Relaxed structures: amorphous SiO2/HfO2 with an oxide layer of 75% Ta and 25% W

Each slab has the added oxide between SiO2 below and HfO2 above. Learned potentials melted, quenched and relaxed it. DFT then relaxed only its middle, for up to 12 steps.

A slab (Hf24O117Si24Ta6W2), relaxed in r2SCAN:
173
Lattice="10.5 0 0 0 10.5 0 0 0 30" pbc="T T F"
O 9.89 1.242 5.244
O 2.17 0.05 5.285
O 4.675 0.869 5.31
O 7.197 1.579 5.487
O 4.207 8.718 5.646
O 5.341 3.475 5.765
Si 0.76 0.581 5.937
Si 3.661 10.243 5.915
Si 5.706 1.906 6.03
O 4.379 6.017 6.024
O 2.787 3.875 6.126
Si 8.631 1.666 6.237
Si 4.265 4.461 6.479
Si 4.683 7.5 6.637
O 0.191 9.733 6.644
O 8.65 3.185 6.826
O 0.354 4.46 6.795
O 1.183 1.843 6.862
O 6.298 7.531 6.898
Si 1.56 3.396 7.074
O 8.454 5.859 7.201
Si 9.352 4.511 7.43
O 8.646 0.603 7.48
O 3.704 10.429 7.54
O 5.608 1.663 7.647
Si 7.62 7.162 7.785
O 8.622 8.437 7.782
Si 9.533 9.768 7.787
O 3.813 7.754 7.993
O 4.452 4.374 8.103
Si 4.726 0.668 8.57
O 2.054 3.38 8.619
O 9.582 4.357 9.026
Si 3.586 3.37 9.149
O 10.297 9.582 9.215
O 0.186 6.811 9.307
O 7.074 7.158 9.333
O 3.935 1.816 9.382
Si 3.404 7.609 9.542
O 5.377 10.228 9.662
O 2.157 8.621 9.76
Si 0.559 8.309 9.9
O 2.857 6.187 10.024
Si 10.279 5.416 10.089
O 4.71 7.786 10.471
O 3.572 3.879 10.671
Si 6.303 7.627 10.698
O 1.008 4.833 11.013
O 9.076 5.77 11.086
Si 2.62 5.08 11.169
Si 5.61 10.378 11.285
O 7.337 3.772 11.433
O 0.127 8.17 11.44
O 6.626 9.076 11.438
O 6.146 1.387 11.518
O 6.608 6.383 11.702
Si 7.79 5.268 11.867
O 4.277 10.337 12.231
Si 6.649 2.653 12.409
O 3.214 5.33 12.677
O 2.046 9.13 12.795
Si 0.436 8.846 12.868
O 9.928 10.124 12.956
O 5.522 3.563 13.22
O 7.787 1.923 13.328
O 8.205 5.208 13.434
Si 3.393 9.694 13.443
Ta 4.491 5.014 14.109
O 0.177 7.853 14.104
O 4.489 8.636 14.087
Ta 8.867 0.607 14.241
O 7.198 9.691 14.335
O 5.978 6.169 14.442
O 10.466 1.65 14.534
O 2.835 0.044 14.755
Si 7.52 5.723 14.779
O 3.397 6.198 15.207
W 5.82 9.144 15.346
O 8.38 6.925 15.422
O 9.431 9.623 15.49
O 4.482 3.885 15.641
O 1.912 3.053 15.8
O 7.371 4.48 15.806
O 5.256 0.153 15.881
O 8.263 1.35 15.904
Si 0.51 2.241 15.933
W 9.886 7.946 15.921
O 0.633 6.435 16.224
O 9.877 3.234 16.566
Ta 2.405 6.936 16.645
O 3.637 8.6 16.645
O 1.256 8.738 16.587
Ta 2.668 10.246 16.653
Ta 7.937 2.989 16.78
O 6.33 8.291 16.852
O 0.918 1.02 16.966
Ta 3.351 3.294 17.048
O 3.539 1.39 17.206
O 6.37 2.074 17.309
O 2.496 5.042 17.461
O 9.521 8.137 17.648
O 7.785 3.719 18.597
O 2.308 7.159 18.595
O 4.72 3.492 18.705
O 2.145 10.085 18.705
O 2.208 2.976 18.761
O 7.314 10.082 18.792
O 4.891 6.591 18.933
O 7.404 6.555 18.86
O 4.804 9.992 18.9
Hf 6.033 1.117 18.981
Hf 6.215 8.307 19.027
O 10.115 10.23 19.033
O 10.295 3.103 19.058
Hf 0.941 4.796 19.066
O 10.383 6.488 19.133
Hf 0.692 8.45 19.101
Hf 0.866 1.332 19.218
Hf 6.178 4.992 19.324
O 7.549 1.531 20.318
Hf 3.522 3.138 20.408
Hf 8.79 3.198 20.436
O 2.356 4.966 20.433
Hf 8.766 6.616 20.413
Hf 3.47 6.769 20.38
Hf 3.438 10.071 20.407
Hf 8.644 10.17 20.389
O 2.314 1.337 20.64
O 7.57 8.367 20.58
O 4.841 1.475 20.717
O 2.235 8.43 20.673
O 7.544 4.886 20.806
O 4.836 8.367 20.834
O 10.047 8.403 20.825
O 10.05 1.406 20.896
O 10.117 4.83 20.884
O 4.845 4.851 20.898
O 3.689 3.143 22.526
O 8.94 3.136 22.522
O 8.934 6.646 22.523
O 3.682 6.652 22.53
O 3.68 10.15 22.527
O 8.93 10.147 22.521
O 0.967 3.144 22.715
O 6.217 3.145 22.714
O 0.96 6.646 22.722
O 6.209 6.647 22.724
O 0.958 10.147 22.721
O 6.208 10.146 22.723
Hf 5.095 1.397 23.01
Hf 10.345 1.396 23.007
Hf 5.1 4.894 23.011
Hf 10.351 4.892 23.006
Hf 5.093 8.398 23.015
Hf 10.345 8.397 23.008
Hf 2.433 3.144 24.109
Hf 7.684 3.141 24.106
Hf 2.431 6.646 24.112
Hf 7.683 6.644 24.108
Hf 2.429 10.147 24.111
Hf 7.681 10.145 24.108
O 1.281 1.4 24.536
O 3.724 1.397 24.484
O 6.534 1.398 24.535
O 8.974 1.391 24.48
O 1.287 4.894 24.535
O 3.727 4.895 24.48
O 6.539 4.893 24.535
O 8.978 4.891 24.474
O 1.281 8.397 24.535
O 3.722 8.402 24.488
O 6.534 8.396 24.538
O 8.974 8.396 24.478

A slab (Hf24O117Si24Ta6W2), relaxed in r2SCAN:
173
Lattice="10.5 0 0 0 10.5 0 0 0 30" pbc="T T F"
O 2.688 8.373 5.198
O 5.634 8.903 5.238
O 8.114 7.74 5.295
O 8.917 5.226 5.53
O 0.233 7.231 5.519
O 9.83 2.774 5.742
O 7.098 3.295 5.947
O 2.514 5.866 5.868
Si 4.132 8.754 5.9
O 1.936 1.716 6.018
Si 9.237 6.753 5.958
Si 1.753 7.309 6.045
Si 7.04 8.724 6.042
O 4.581 2.198 6.208
Si 8.638 3.799 6.243
O 4.945 4.82 6.188
O 7.721 10.191 6.261
O 3.812 10.216 6.508
O 10.269 0.332 6.614
Si 0.407 1.832 6.57
Si 5.612 3.394 6.612
Si 3.354 1.25 6.719
Si 3.883 5.871 6.763
O 4.424 7.41 6.788
Si 8.854 0.055 7.374
O 9.16 6.843 7.581
O 6.888 8.104 7.563
O 1.863 7.658 7.665
O 8.757 3.938 7.87
O 0.353 2.418 8.108
O 8.46 1.379 8.224
O 5.71 3.415 8.216
O 3.043 1.366 8.288
O 3.432 5.638 8.318
Si 8.254 7.881 8.435
O 9.001 9.326 8.418
Si 9.342 2.672 8.701
Si 2.546 6.866 8.943
Si 2.84 2.19 9.687
O 1.925 3.584 9.745
Si 5.466 3.697 9.775
O 3.711 7.581 9.842
O 1.397 6.263 9.863
O 7.896 7.237 9.871
O 5.187 5.245 10.101
O 4.284 2.696 10.181
O 9.509 2.707 10.305
O 6.685 3.256 10.729
Si 4.513 6.53 10.826
O 2.307 1.268 10.925
W 1.838 4.891 11.127
Si 7.367 7.359 11.408
O 5.75 7.234 11.553
O 9.173 0.391 11.69
O 6.58 0.783 11.727
Si 9.526 1.968 11.764
O 3.279 5.976 11.762
O 0.335 5.016 11.885
O 7.704 8.831 11.868
Si 6.693 2.366 12.082
O 2.55 3.554 12.228
Si 7.775 10.336 12.336
Si 2.07 2.013 12.374
O 8.092 6.299 12.397
O 0.449 2.063 12.54
O 8.247 2.573 12.619
O 5.52 2.783 13.124
O 3.1 1.563 13.562
Si 8.825 6.029 13.813
O 9.361 4.482 13.932
O 7.638 10.402 13.927
O 10.09 7.012 14.065
Si 4.29 2.537 14.185
O 3.641 3.978 14.646
O 7.787 6.131 15.082
O 0.099 2.174 15.305
W 9.276 3.249 15.32
O 1.779 6.264 15.413
O 4.962 1.851 15.519
O 7.743 2.304 15.495
Si 0.431 7.187 15.467
Hf 7.179 0.32 15.787
O 0.744 8.742 15.763
O 5.534 9.547 16.041
Ta 3.289 5.217 16.059
O 4.527 6.637 16.166
O 8.889 10.29 16.55
O 9.484 4.297 16.716
O 9.9 6.793 16.668
O 4.678 4.186 17.047
Ta 8.136 6.086 16.981
O 1.627 0.471 17.211
Ta 4.948 8.259 17.2
Ta 0.147 9.896 17.198
Ta 5.085 2.444 17.415
O 6.948 7.566 17.438
O 2.182 4.528 17.453
O 6.564 1.104 17.632
O 7.163 4.605 17.559
O 3.151 8.334 17.619
O 3.561 1.906 18.185
O 0.259 8.649 18.646
O 10.371 0.52 18.949
O 5.37 9.081 19.002
O 8.511 6.227 19.076
Hf 1.916 1.044 19.183
O 0.718 6.115 19.227
O 3.238 6.163 19.229
O 8.489 2.745 19.296
O 5.864 2.841 19.289
O 1.014 2.924 19.285
O 8.095 9.736 19.317
Ta 1.932 4.652 19.366
Hf 2.075 7.852 19.375
O 5.958 6.175 19.453
Hf 7.396 1.085 19.572
Hf 7.327 4.49 19.587
Hf 7.205 7.923 19.595
O 2.635 9.739 19.687
O 3.498 4.198 20.52
Hf 9.905 9.76 20.561
O 3.555 1.137 20.698
Hf 9.995 2.66 20.732
Hf 4.586 6.143 20.826
Hf 9.917 6.274 20.8
Hf 4.374 9.675 20.816
O 8.911 4.508 20.947
O 8.82 7.964 20.891
Hf 4.691 2.669 20.969
O 3.539 7.865 20.954
O 6.04 0.888 21.096
O 8.858 0.969 21.054
O 0.82 7.986 21.135
O 0.872 0.975 21.152
O 0.908 4.544 21.171
O 6.014 8.027 21.23
O 6.014 4.431 21.252
O 2.566 2.721 22.8
O 7.817 2.713 22.802
O 2.572 6.213 22.8
O 7.821 6.215 22.8
O 2.571 9.711 22.803
O 7.82 9.712 22.802
O 0.041 2.714 22.997
O 5.291 2.714 22.997
O 0.047 6.216 22.992
O 5.296 6.215 22.999
O 0.044 9.714 22.998
O 5.294 9.713 22.994
Hf 1.157 0.965 23.287
Hf 6.408 0.964 23.286
Hf 1.159 4.465 23.284
Hf 6.408 4.464 23.286
Hf 1.163 7.965 23.286
Hf 6.412 7.964 23.287
Hf 3.82 2.714 24.384
Hf 9.071 2.713 24.386
Hf 3.825 6.214 24.386
Hf 9.078 6.214 24.381
Hf 3.828 9.712 24.384
Hf 9.075 9.712 24.386
O 2.531 0.97 24.755
O 4.971 0.962 24.809
O 7.78 0.965 24.759
O 10.221 0.963 24.813
O 2.528 4.467 24.761
O 4.97 4.463 24.81
O 7.781 4.467 24.757
O 10.221 4.465 24.807
O 2.536 7.963 24.76
O 4.977 7.965 24.811
O 7.787 7.965 24.76
O 10.227 7.963 24.809

A slab (Hf24O117Si24Ta6W2), relaxed in r2SCAN:
173
Lattice="10.5 0 0 0 10.5 0 0 0 30" pbc="T T F"
O 8.064 9.692 5.176
O 6.904 7.275 5.417
O 8.141 2.042 5.617
O 1.685 6.778 5.687
O 9.667 7.594 5.692
O 1.143 9.414 5.681
O 4.306 6.373 5.814
Si 8.178 8.204 5.881
O 1.596 1.596 5.995
O 2.412 4.269 6.055
Si 8.206 0.493 6.171
Si 0.683 7.931 6.215
Si 2.838 5.842 6.341
O 10.346 3.455 6.37
Si 5.647 7.048 6.47
Si 0.858 0.258 6.563
Si 1.409 3.101 6.628
O 9.749 0.4 6.685
Si 8.802 3.103 6.694
O 8.108 4.556 6.869
O 5.395 8.51 7.199
O 6.993 0.261 7.266
O 7.948 8.412 7.502
O 6.148 6.028 7.618
O 0.767 7.976 7.845
O 2.857 6.079 7.935
Si 6.639 9.309 7.934
O 8.52 2.298 8.09
O 1.36 10.481 8.086
O 1.627 2.932 8.215
Si 7.375 5.182 8.186
Si 0.899 9.18 8.936
O 6.852 3.969 9.12
O 8.043 6.038 9.399
Si 7.773 2.688 9.51
Si 2.318 5.844 9.47
O 6.631 9.405 9.519
Si 2.219 2.858 9.696
O 9.972 9.262 9.653
O 0.691 5.978 9.769
O 2.711 4.376 9.937
O 2.086 9.147 10.044
O 6.848 1.544 10.191
O 3.523 2.048 10.227
O 1.006 2.17 10.532
O 2.98 6.875 10.56
O 8.854 3.098 10.668
Si 7.639 6.144 11
Si 7.007 9.004 11.041
O 6.675 7.45 11.139
Si 0.22 6.159 11.336
Si 2.33 8.162 11.309
Si 10.028 9.151 11.258
O 9.151 6.314 11.578
O 0.587 7.839 11.592
O 8.515 9.088 11.682
Si 6.487 1.216 11.759
Si 0.952 1.321 11.923
Si 3.604 2.127 11.878
O 6.255 10.109 11.937
O 0.36 10.327 11.865
O 6.819 5.12 11.959
O 5.119 1.849 12.262
Si 8.954 2.807 12.288
O 1.185 5.411 12.316
O 2.463 1.098 12.437
O 3.111 3.508 12.501
O 7.7 1.824 12.641
O 2.884 8.6 12.698
O 10.317 2.067 12.766
O 9.077 4.189 13.085
O 4.512 5.65 13.167
Si 6.121 5.501 13.439
Ta 2.772 5.042 13.621
O 6.624 6.96 13.961
O 2.118 6.68 14.427
O 1.031 3.946 14.551
O 6.545 4.444 14.579
O 0.571 8.861 14.635
O 3.248 10.329 14.741
Ta 2.539 8.513 14.764
Ta 9.717 4.313 14.91
O 5.112 2.255 15.023
O 9.402 6.213 14.959
O 8.13 8.947 14.968
O 8.673 2.787 15.258
O 3.346 4.489 15.308
O 4.334 7.925 15.261
Ta 6.17 8.286 15.306
Ta 9.626 8.017 15.466
O 5.879 10.176 15.597
Ta 4.155 0.982 15.91
Hf 6.847 3.035 15.967
O 2.628 2.023 16.495
Hf 1.935 3.811 16.482
O 2.108 8.626 16.718
O 10.432 4.348 16.795
O 6.671 8.134 17.047
O 7.595 4.241 17.296
O 9.655 8.021 17.281
O 5.568 1.437 17.371
Hf 6.903 10.276 17.484
O 8.254 1.239 17.598
O 3.587 10.391 17.617
O 3.017 4.591 18.029
Hf 9.119 4.537 18.546
W 2.159 9.33 18.47
O 0.503 10.059 18.609
O 10.43 2.775 18.954
O 0.008 6.07 19.025
O 8.312 9.602 19.041
O 5.081 5.953 19.094
O 5.747 10.014 19.075
Hf 9.464 0.931 19.232
O 5.317 3.06 19.209
O 7.945 6.222 19.191
Hf 4.302 1.062 19.251
O 2.245 7.741 19.303
Hf 9.23 7.747 19.353
W 4.107 4.51 19.465
O 2.949 2.577 19.816
O 2.864 10.291 19.89
O 8.19 3.762 20.121
O 7.879 1.069 20.563
Hf 1.134 2.811 20.637
Hf 1.234 6.357 20.596
Hf 6.465 6.487 20.64
Hf 6.703 2.757 20.746
O 2.921 5.085 20.702
Hf 6.837 9.728 20.725
O 7.87 7.999 20.913
O 0.073 1.194 21.023
O 0 7.87 20.983
O 5.334 1.065 21.073
O 0.286 4.577 21.13
O 5.39 8.091 21.094
O 5.527 4.584 21.153
O 1.305 2.83 22.766
O 6.561 2.827 22.774
O 1.309 6.326 22.766
O 6.56 6.32 22.771
O 1.305 9.824 22.765
O 6.554 9.83 22.773
O 4.03 2.826 22.959
O 9.281 2.83 22.97
O 4.033 6.326 22.967
O 9.282 6.33 22.963
O 4.029 9.829 22.968
O 9.275 9.827 22.957
Hf 10.391 1.077 23.246
Hf 10.395 8.08 23.247
Hf 5.145 1.079 23.257
Hf 5.147 4.576 23.254
Hf 10.396 4.581 23.251
Hf 5.143 8.078 23.254
Hf 2.557 2.826 24.35
Hf 7.809 2.828 24.361
Hf 2.557 6.325 24.354
Hf 7.81 6.327 24.355
Hf 2.554 9.826 24.352
Hf 7.809 9.826 24.354
O 1.258 1.077 24.718
O 6.511 1.081 24.733
O 1.26 4.582 24.728
O 6.512 4.576 24.732
O 1.262 8.079 24.723
O 6.514 8.076 24.724
O 3.7 1.081 24.778
O 8.953 1.072 24.774
O 3.702 4.572 24.773
O 8.955 4.582 24.779
O 3.703 8.076 24.778
O 8.956 8.079 24.776

A slab (Hf24O117Si24Ta6W2), relaxed in r2SCAN:
173
Lattice="10.5 0 0 0 10.5 0 0 0 30" pbc="T T F"
O 3.106 8.949 5.117
O 0.48 10.253 5.146
O 5.95 8.423 5.268
O 4.925 0.256 5.597
O 8.492 9.428 5.705
O 8.967 1.576 5.846
Si 4.584 9.181 5.795
Si 1.683 9.349 5.84
O 7.892 6.78 5.943
Si 9.61 0.079 6.024
Si 7.364 8.308 6.112
O 0.907 7.991 6.233
O 6.48 2.259 6.36
O 8.209 4.13 6.536
O 10.202 5.732 6.655
Si 5.309 1.259 6.801
Si 8.014 2.541 6.768
Si 8.597 5.654 6.887
O 3.987 2.076 7.17
O 2.145 10.183 7.152
Si 0.682 6.831 7.311
O 4.511 8.769 7.389
O 10.131 0.107 7.582
O 2.105 6.207 7.683
O 7.072 8.589 7.695
Si 1.116 0.447 8.145
O 5.833 0.377 8.064
O 1.533 2.036 8.13
O 8.243 2.182 8.34
Si 5.747 9.278 8.334
Si 3.064 2.583 8.368
O 3.358 4.165 8.436
O 8.265 6.064 8.437
O 0.012 7.313 8.716
Si 2.675 5.5 9.003
Si 9.193 6.841 9.536
O 0.864 10.376 9.642
O 3.66 2.059 9.791
O 9.679 3.667 9.81
O 3.796 6.375 9.787
Si 8.66 2.412 9.863
O 5.638 9.038 9.921
O 1.528 4.972 10.031
O 3.213 9.961 9.994
O 8.337 7.917 10.393
O 7.219 2.429 10.633
O 9.547 1.326 10.674
Si 0.115 4.615 10.731
Si 3.242 0.908 10.812
O 9.755 5.965 10.764
Si 4.411 9.381 10.93
Si 0.423 0.574 11.027
Si 4.542 6.59 11.216
O 6.157 6.708 11.161
O 1.824 1.348 11.466
Si 7.444 7.549 11.704
O 4.443 0.302 11.802
O 4.067 8.057 11.772
Si 6.88 2.522 12.214
O 0.251 4.008 12.209
O 4.174 5.362 12.179
O 7.185 8.982 12.436
O 0.09 10.242 12.37
O 5.373 3.032 12.581
O 7.903 3.72 12.647
O 8.1 6.526 12.799
O 7.194 1.107 12.952
Si 4.865 4.413 13.307
Si 7.749 5.106 13.496
Si 7.329 10.122 13.578
O 6.198 5.107 13.926
O 0.204 2.112 13.95
O 1.152 5.635 13.966
Ta 0.121 4.107 14.134
Ta 0.108 0.282 14.23
O 8.815 10.099 14.414
O 3.789 4.296 14.491
O 1.478 9.507 14.533
O 8.935 4.834 14.604
O 3.424 7.338 14.663
O 6.452 9.753 14.865
Hf 2.554 5.558 15.391
Ta 2.722 8.645 15.699
O 1.068 4.008 15.883
O 6.694 6.573 15.907
O 3.46 10.458 16.057
O 0.39 0.805 16.153
O 5.203 2.382 16.293
O 1.531 7.38 16.506
Hf 7.641 9.882 16.495
O 7.98 1.293 16.618
O 4.123 8.125 17.093
O 3.184 5.016 17.222
O 9.078 6.553 17.242
O 9.535 9.226 17.193
Ta 4.354 1.064 17.276
O 6.916 4.367 17.489
W 7.309 6.297 17.47
O 5.915 10.288 17.514
Hf 4.771 3.921 17.659
O 3.129 2.504 17.843
Ta 10.4 0.406 17.892
O 9.868 2.807 17.918
O 7.151 8.279 17.865
Hf 1.239 3.57 18.001
Hf 7.875 2.558 18.148
Hf 0.208 7.529 18.114
O 1.169 9.416 18.32
Ta 5.243 8.603 18.419
O 0.751 5.5 18.546
O 5.701 6.559 18.622
O 5.623 2.194 18.77
O 3.93 10.179 18.784
O 8.733 0.608 18.907
O 1.192 1.278 19.03
O 8.118 5.613 19.447
O 4.761 4.424 19.603
O 1.506 7.472 19.844
O 9.404 7.871 19.948
Hf 2.564 9.211 19.87
O 1.329 3.622 20.105
O 4.249 8.05 20.057
O 7.652 2.657 20.22
Hf 1.358 5.602 20.591
Hf 5.451 2.901 20.731
Hf 5.069 6.179 20.718
W 8.448 6.655 20.813
Hf 8.385 0.932 20.906
Hf 1.725 1.761 20.959
O 3.584 2.401 20.957
O 6.835 7.437 20.975
O 6.744 0.081 21.34
O 10.309 0.459 21.332
O 3.216 5.546 21.33
O 2.723 10.443 21.311
O 6.432 4.845 21.411
O 10.001 5.533 21.371
O 1.424 1.34 22.977
O 4.925 1.34 22.981
O 8.425 1.341 22.981
O 1.426 6.592 22.986
O 4.925 6.588 22.984
O 8.429 6.592 22.983
O 1.429 4.064 23.176
O 4.927 4.061 23.177
O 8.428 4.065 23.181
O 1.428 9.313 23.179
O 4.928 9.311 23.175
O 8.427 9.313 23.177
Hf 3.178 5.178 23.466
Hf 6.678 5.176 23.465
Hf 10.178 5.179 23.468
Hf 3.179 10.425 23.461
Hf 6.679 10.427 23.464
Hf 10.176 10.427 23.462
Hf 1.428 2.589 24.563
Hf 4.927 2.589 24.567
Hf 8.428 2.589 24.567
Hf 1.427 7.842 24.571
Hf 4.927 7.84 24.567
Hf 8.427 7.841 24.568
O 3.177 1.294 24.932
O 6.678 1.293 24.938
O 10.177 1.294 24.934
O 3.179 6.544 24.939
O 6.678 6.545 24.937
O 10.176 6.546 24.942
O 3.177 3.735 24.991
O 6.676 3.735 24.993
O 10.18 3.735 24.991
O 3.179 8.986 24.991
O 6.676 8.986 24.992
O 10.177 8.988 24.99

A slab (Hf24O117Si24Ta6W2), relaxed in r2SCAN:
173
Lattice="10.5 0 0 0 10.5 0 0 0 30" pbc="T T F"
O 5.563 3.87 5.205
O 8.309 4.967 5.219
O 2.836 3.386 5.439
O 0.028 6.51 5.478
O 0.514 9.245 5.594
O 0.252 3.848 5.702
O 1.137 1.319 5.897
Si 7.028 4.199 5.907
Si 9.777 5.136 5.941
O 6.629 0.207 6.099
O 9.182 0.542 6.118
O 7.637 2.713 6.115
Si 4.324 3.213 6.081
O 4.456 1.588 6.21
Si 1.472 2.885 6.175
Si 0.607 7.782 6.309
O 4.326 9.26 6.258
Si 0.201 0.11 6.43
Si 7.81 1.194 6.615
O 2.194 7.564 6.627
Si 5.103 0.162 6.651
O 6.644 5.121 7.202
Si 3.623 8.075 7.197
O 4.559 6.758 7.411
O 4.365 4.037 7.503
O 9.522 5.233 7.528
O 10.154 7.907 7.632
O 1.792 2.909 7.767
Si 5.218 5.362 7.97
O 0.399 10.289 8.051
O 7.838 1.337 8.216
O 5.194 0.178 8.259
O 3.38 8.829 8.623
Si 10.381 8.952 8.864
Si 9.197 4.743 9.025
Si 1.292 3.132 9.265
O 10.289 3.614 9.334
O 7.881 3.814 9.271
Si 4.386 9.868 9.381
Si 7.819 2.2 9.61
O 5.347 5.389 9.579
O 8.937 8.799 9.658
O 2.135 4.359 9.893
O 9.254 6.033 10.028
O 0.656 8.076 10.03
O 3.62 0.514 10.203
O 1.394 1.788 10.191
O 5.407 8.975 10.256
O 6.393 1.955 10.354
Si 9.64 7.536 10.506
O 8.942 1.808 10.762
Si 2.651 1.404 11.139
Si 5.195 5.382 11.205
Si 2.51 4.357 11.463
O 3.118 2.866 11.709
O 3.642 5.464 11.658
O 5.802 4.004 11.849
O 5.795 6.793 11.754
Si 5.66 8.411 11.75
Si 6.1 2.391 11.897
O 9.357 7.74 12.062
O 7.032 8.984 12.345
Si 8.877 1.521 12.39
O 1.214 4.664 12.402
O 2.563 0.477 12.476
O 5.051 1.305 12.497
O 9.145 10.425 12.532
O 4.484 9.105 12.644
O 7.42 2.115 12.806
Si 8.564 8.957 12.806
Si 4.07 0.126 13.03
O 9.879 2.16 13.524
O 1.571 6.839 13.97
Ta 0.689 5.159 14.178
O 8.715 8.569 14.358
O 4.571 4.981 14.467
O 9.491 5.845 14.546
O 4.078 0.216 14.636
O 1.224 3.439 14.927
O 6.766 6.543 15.153
O 1.972 9.102 15.434
Ta 10.297 2.081 15.464
O 3.977 7.186 15.477
O 1.245 0.895 15.679
Ta 8.646 7.242 15.695
W 2.256 7.376 15.657
O 8.948 0.798 15.9
W 5.384 5.557 15.861
O 1.528 5.515 15.955
Ta 3.005 0.295 16.149
O 9.15 3.591 16.089
O 6.466 4.069 16.217
O 5.858 0.791 16.611
O 10.251 7.541 16.649
O 7.697 8.76 16.786
O 3.408 2.035 16.916
Hf 2.233 3.804 16.936
Ta 7.551 0.271 17.077
O 4.151 4.458 17.076
O 8.025 6.083 17.297
O 0.549 2.631 17.381
Ta 8.047 4.098 17.514
O 2.233 7.225 17.518
O 3.591 9.695 17.467
O 5.416 6.849 17.554
O 7.559 2.213 17.743
Hf 5.373 2.567 17.735
Hf 7.142 7.675 18.552
Hf 3.909 7.905 18.635
Hf 0.418 7.969 18.639
O 10.264 9.803 18.66
O 6.284 4.139 18.766
O 1.954 4.273 18.84
O 7.583 10.345 18.905
O 9.283 4.401 18.976
O 5.598 8.819 19.226
O 5.255 1.517 19.391
Hf 0.369 2.809 19.448
O 9.044 7.526 19.396
O 2.202 8.689 19.458
O 1.824 1.53 19.813
O 3.913 6.423 19.999
O 9.417 1.693 20.125
O 0.637 6.495 20.164
O 7.038 6.492 20.185
Hf 9.218 10.305 20.343
Hf 5.772 4.97 20.548
Hf 5.805 10.431 20.465
Hf 2.289 5.301 20.566
Hf 9.116 5.698 20.565
Hf 2.148 10.321 20.613
O 0.487 4.103 21.067
O 3.964 4.119 21.093
O 0.416 9.481 21.147
O 7.488 9.517 21.143
O 4.028 9.724 21.066
O 7.571 4.262 21.153
O 2.232 0.149 22.712
O 5.737 0.147 22.711
O 9.235 0.15 22.712
O 2.241 5.399 22.725
O 5.74 5.398 22.725
O 9.243 5.404 22.731
O 2.236 2.873 22.916
O 5.739 2.872 22.913
O 9.238 2.876 22.92
O 2.241 8.12 22.908
O 5.739 8.117 22.909
O 9.24 8.122 22.917
Hf 0.489 3.99 23.212
Hf 3.988 3.987 23.205
Hf 7.488 3.99 23.21
Hf 0.49 9.238 23.193
Hf 3.99 9.236 23.191
Hf 7.488 9.235 23.195
Hf 2.235 1.397 24.299
Hf 5.737 1.397 24.298
Hf 9.236 1.397 24.301
Hf 2.242 6.653 24.307
Hf 5.739 6.651 24.308
Hf 9.242 6.654 24.313
O 0.484 0.103 24.668
O 3.987 0.104 24.663
O 7.485 0.103 24.668
O 0.486 2.544 24.734
O 3.986 2.545 24.729
O 7.485 2.545 24.732
O 0.497 5.357 24.688
O 3.992 5.356 24.68
O 7.49 5.356 24.685
O 0.494 7.8 24.727
O 3.99 7.801 24.727
O 7.488 7.799 24.729
